Relaxed surfaces of MgNa2Br4 (Pbam)

Miller indices refer to the conventional cell with roughly a = 7.2 Å, b = 12.5 Å, c = 4.0 Å. A slab's termination, or an adsorbate's site, needn't be the most stable one. Unless it was free, the lattice is the bulk crystal's, which may come from another functional.

A (111) slab (32 Br, 8 Mg and 16 Na atoms), relaxed in r2SCAN+rVV10:
56
Lattice="8.3169 0 0 1.9237 13.0081 0 0 0 27.0896" pbc="T T F"
Br 2.408 3.527 7.274
Br 5.818 5.302 7.641
Br 2.483 12.885 7.802
Na 3.493 10.296 7.936
Br 9.003 9.65 8.041
Na 7.957 3.372 8.106
Br 5.677 1.487 8.596
Mg 3.463 5.316 8.696
Na 6.913 7.693 8.808
Mg 8.523 12.114 8.786
Na 2.828 1.259 9.131
Br 5.918 11.262 9.189
Br 3.976 7.854 9.377
Br 9.182 5.939 9.607
Br 0.553 2.384 10.743
Na 1.603 8.811 10.831
Br 3.856 4.294 11.035
Br 8.96 11.797 11.304
Na 6.047 2.307 11.42
Br 7.133 8.594 11.601
Mg 1.269 4.628 11.908
Mg 6.371 11.102 11.881
Br 3.724 0.602 12.033
Na 4.838 6.947 12.213
Br 3.905 10.303 12.549
Na 0.935 0.269 12.745
Br 7.104 4.939 12.876
Br 2.054 6.898 13.006
Br 6.885 1.383 14.084
Br 1.835 3.342 14.214
Na 8.004 8.012 14.345
Br 6.958 10.985 14.54
Na 4.101 1.334 14.877
Br 5.215 7.679 15.057
Mg 7.67 3.653 15.181
Mg 4.492 10.187 15.209
Br 3.729 12.695 15.489
Na 2.891 5.973 15.67
Br 1.903 9.491 15.785
Br 5.083 3.986 16.055
Br 8.386 5.897 16.347
Na 9.26 12.478 16.259
Br 8.073 2.342 17.482
Br 4.963 0.427 17.713
Br 4.944 10.027 17.9
Na 6.111 7.022 17.959
Na 2.026 0.588 18.282
Mg 2.34 9.175 18.304
Mg 5.475 2.964 18.393
Br 3.262 6.793 18.494
Na 0.982 4.908 18.984
Br 1.859 11.639 19.049
Na 7.37 10.993 19.153
Br 8.38 8.404 19.288
Br 3.121 2.979 19.449
Br 6.531 4.754 19.816

A (010) slab (8 Br, 2 Mg and 4 Na atoms), relaxed in r2SCAN+rVV10 with the first 7 atoms held:
14
Lattice="3.9999 0 0 0 7.2918 0 0 0 25.647" pbc="T T F"
Br 2 5.53 10.869
Mg 0 0 11.421
Br 2 1.762 11.974
Na 2 4.298 13.673
Br 0 6.431 13.907
Br 0 2.785 15.198
Na 2 0.652 15.432
Br 0 4.335 7.501
Na 2 6.241 7.928
Br 0 0.814 8.908
Na 2 2.983 9.072
Br 2 5.576 17.239
Mg 0 3.783 17.567
Br 2 2.303 18.459

A (001) slab (24 Br, 6 Mg and 12 Na atoms), relaxed in r2SCAN+rVV10:
42
Lattice="7.2918 0 0 0 12.5264 0 0 0 26.8198" pbc="T T F"
Br 3.1 3.993 7.279
Br 4.192 8.534 7.279
Mg 3.646 6.263 8.13
Br 1.757 0.636 9.284
Na 0.987 3.686 9.32
Na 6.304 8.84 9.32
Br 5.535 11.89 9.284
Na 4.242 2.041 9.371
Na 3.05 10.485 9.371
Br 5.546 5.805 9.721
Br 1.746 6.722 9.721
Mg 0 0 11.156
Br 6.441 2.507 11.253
Br 0.851 10.02 11.253
Br 2.885 3.75 11.491
Br 4.407 8.776 11.491
Mg 3.646 6.263 11.678
Br 1.764 0.527 13.239
Br 5.528 12 13.239
Na 0.678 4.041 13.362
Na 6.613 8.485 13.362
Na 4.324 2.222 13.458
Na 2.968 10.304 13.458
Br 5.41 5.736 13.58
Br 1.882 6.79 13.58
Mg 0 0 15.142
Br 6.53 2.513 15.329
Br 0.761 10.013 15.329
Br 2.795 3.756 15.566
Br 4.497 8.77 15.566
Mg 3.646 6.263 15.664
Br 1.9 0.459 17.099
Br 5.392 12.068 17.099
Na 0.596 4.222 17.449
Na 6.696 8.305 17.449
Na 4.633 2.577 17.499
Br 5.403 5.627 17.535
Br 1.889 6.9 17.535
Na 2.658 9.949 17.499
Mg 0 0 18.69
Br 6.746 2.27 19.541
Br 0.546 10.256 19.541

A (101) slab (24 Br, 6 Mg and 12 Na atoms), relaxed in r2SCAN+rVV10 with the first 16 atoms held:
42
Lattice="8.3169 0 0 0 12.5264 0 0 0 25.3996" pbc="T T F"
Br 1.856 5.711 10.917
Br 1.963 11.974 10.976
Br 6.911 3.777 11.409
Na 2.936 8.515 11.509
Mg 7.666 6.263 11.823
Na 4.079 4.011 12.137
Br 0.104 8.749 12.237
Br 5.052 0.553 12.67
Br 5.159 6.816 12.729
Br 1.791 2.486 13.162
Na 6.132 10.274 13.263
Mg 2.546 0 13.577
Na 7.276 2.252 13.89
Br 3.301 10.04 13.991
Br 8.249 5.711 14.424
Br 0.039 11.974 14.483
Br 3.685 5.647 7.364
Br 0.293 3.939 7.649
Na 4.64 8.111 8.18
Mg 1.365 6.091 8.417
Na 5.891 4.077 8.542
Br 1.828 8.675 8.453
Br 6.896 0.427 9.112
Br 7.04 6.87 9.267
Br 3.682 2.394 9.503
Na 8.088 10.316 9.767
Na 0.804 2.229 10.037
Mg 4.581 0.118 10.206
Br 5.109 10.046 10.286
Br 5.102 3.783 15.113
Mg 5.631 6.382 15.193
Na 1.091 8.492 15.363
Na 2.123 4.053 15.633
Br 6.529 8.657 15.897
Br 3.172 0.607 16.132
Br 3.315 6.69 16.287
Br 0.067 2.412 16.946
Na 4.321 10.34 16.857
Mg 0.529 12.354 16.983
Na 5.572 1.848 17.22
Br 1.601 10.202 17.751
Br 6.527 11.91 18.036

A (011) slab (24 Br, 6 Mg and 12 Na atoms), relaxed in r2SCAN+rVV10 with the first 18 atoms held:
42
Lattice="7.2918 0 0 0 13.1496 0 0 0 25.8585" pbc="T T F"
Na 4.298 0.32 10.756
Br 4.507 7.118 10.828
Br 0.861 8.348 11.22
Na 0.652 1.996 11.292
Br 5.408 3.615 11.809
Mg 0 10.716 11.977
Br 1.884 4.668 12.145
Na 6.64 6.287 12.662
Br 6.431 13.085 12.733
Br 2.785 1.165 13.126
Na 2.994 7.962 13.197
Br 5.53 9.581 13.714
Mg 3.646 3.533 13.882
Br 1.762 10.634 14.05
Br 4.507 5.901 14.638
Na 4.298 12.253 14.567
Br 0.861 7.131 15.031
Na 0.652 0.779 15.102
Br 0.64 9.749 7.25
Na 0.581 3.476 7.856
Br 5.469 4.835 8.066
Br 1.951 5.987 8.337
Br 6.453 0.89 8.469
Mg 7.246 11.695 8.613
Na 6.728 7.296 8.84
Na 2.755 8.774 9.136
Br 2.749 2.354 9.291
Mg 3.664 4.743 9.964
Br 5.379 10.706 10.027
Br 1.808 11.795 10.34
Br 5.454 2.454 15.519
Br 1.733 3.543 15.832
Mg 0.018 9.506 15.895
Br 6.395 11.895 16.567
Na 6.4 5.475 16.722
Na 3.082 6.953 17.018
Mg 3.6 2.554 17.245
Br 2.807 0.209 17.39
Br 5.597 8.262 17.521
Br 1.823 9.414 17.792
Na 4.227 10.773 18.003
Br 4.286 4.5 18.608

A (121) slab (32 Br, 8 Mg and 16 Na atoms), relaxed in r2SCAN+rVV10 with the first 21 atoms held:
56
Lattice="8.3169 0 0 3.8475 14.3564 0 0 0 27.9591" pbc="T T F"
Br 1.856 1.142 11.793
Br 3.887 8.292 11.844
Na 7.927 13.42 12.027
Br 5.638 11.588 12.176
Na 11.123 11.028 12.697
Mg 7.666 1.182 12.853
Na 8.056 5.691 13.009
Br 5.224 5.131 13.53
Na 2.936 3.3 13.68
Br 5.159 1.221 13.914
Br 6.976 8.428 13.862
Br 8.835 11.858 14.337
Br 8.421 3.148 14.429
Mg 4.469 7.503 14.383
Br 1.963 6.578 14.904
Br 3.779 13.785 14.853
Na 6.003 11.706 15.087
Br 3.714 9.875 15.236
Na 9.2 9.315 15.757
Mg 9.59 13.825 15.913
Na 6.132 3.978 16.069
Br 9.718 9.451 7.493
Br 0.443 1.169 8.113
Mg 8.113 10.803 8.719
Br 3.809 2.945 8.797
Br 5.699 10.081 8.854
Br 7.822 13.291 8.893
Na 6.014 1.098 9.005
Na 4.972 13.073 9.599
Mg 1.452 2.755 9.825
Na 9.873 7.684 9.795
Br 7.101 6.882 10.367
Na 4.933 4.954 10.584
Br 7.178 3.005 10.939
Br 1.994 4.985 11.14
Br 8.836 10.125 11.097
Br 10.792 13.591 11.22
Mg 6.311 9.166 11.329
Br 3.356 3.339 16.544
Na 0.936 1.799 16.74
Br 6.987 14.013 16.81
Br 5.068 6.734 16.878
Br 6.56 1.338 17.639
Mg 2.598 5.667 17.649
Br 6.844 10.087 17.608
Br 9.906 11.969 17.84
Br 8.465 4.66 17.934
Na 3.94 10.004 18.145
Br 10.121 8.079 18.398
Na 7.405 7.218 18.46
Mg 7.334 12.394 18.777
Na 4.205 2.259 19.148
Br 4.967 12.258 19.81
Na 10.927 13.775 19.771
Br 3.64 4.898 19.866
Br 8.222 14.02 20.557

A (021) slab (32 Br, 8 Mg and 16 Na atoms), relaxed in r2SCAN+rVV10:
56
Lattice="7.2918 0 0 0 14.863 0 0 0 27.7096" pbc="T T F"
Br 2.836 3.612 7.315
Br 0.81 11.043 7.315
Br 1.611 7.314 7.439
Br 2.035 14.745 7.439
Na 4.234 1.434 8.492
Na 6.704 8.865 8.492
Mg 2.902 5.636 8.739
Mg 0.744 13.068 8.739
Na 0.835 2.258 9.055
Na 2.811 9.689 9.055
Br 4.616 7.241 9.751
Br 6.322 14.673 9.751
Br 5.553 3.516 10.221
Br 5.385 10.948 10.221
Br 2.725 1.045 10.925
Br 1.886 4.688 10.889
Br 0.921 8.477 10.925
Br 1.76 12.119 10.889
Na 6.641 6.048 11.605
Na 4.296 13.479 11.605
Mg 3.781 3.101 12.17
Mg 7.157 10.533 12.17
Na 0.555 0.152 12.609
Na 3.091 7.583 12.609
Br 4.597 5.208 13.477
Br 6.341 12.639 13.477
Br 5.398 1.503 13.571
Br 5.54 8.934 13.571
Br 1.894 2.596 14.139
Br 1.752 10.027 14.139
Br 0.951 6.322 14.233
Br 2.695 13.754 14.233
Na 6.737 3.947 15.101
Na 4.201 11.378 15.101
Mg 3.511 0.997 15.539
Mg 0.135 8.429 15.539
Na 2.996 5.482 16.105
Na 0.65 12.914 16.105
Br 4.566 3.053 16.785
Br 5.532 6.842 16.821
Br 6.371 10.485 16.785
Br 5.405 14.274 16.821
Br 1.739 0.582 17.489
Br 1.907 8.014 17.489
Br 0.97 4.288 17.959
Br 2.676 11.72 17.959
Na 6.457 1.841 18.655
Na 4.481 9.272 18.655
Mg 6.548 5.894 18.971
Mg 4.39 13.325 18.971
Na 3.058 2.665 19.217
Na 0.588 10.096 19.217
Br 5.256 4.216 20.271
Br 5.681 11.648 20.271
Br 4.456 0.486 20.395
Br 6.481 7.918 20.395
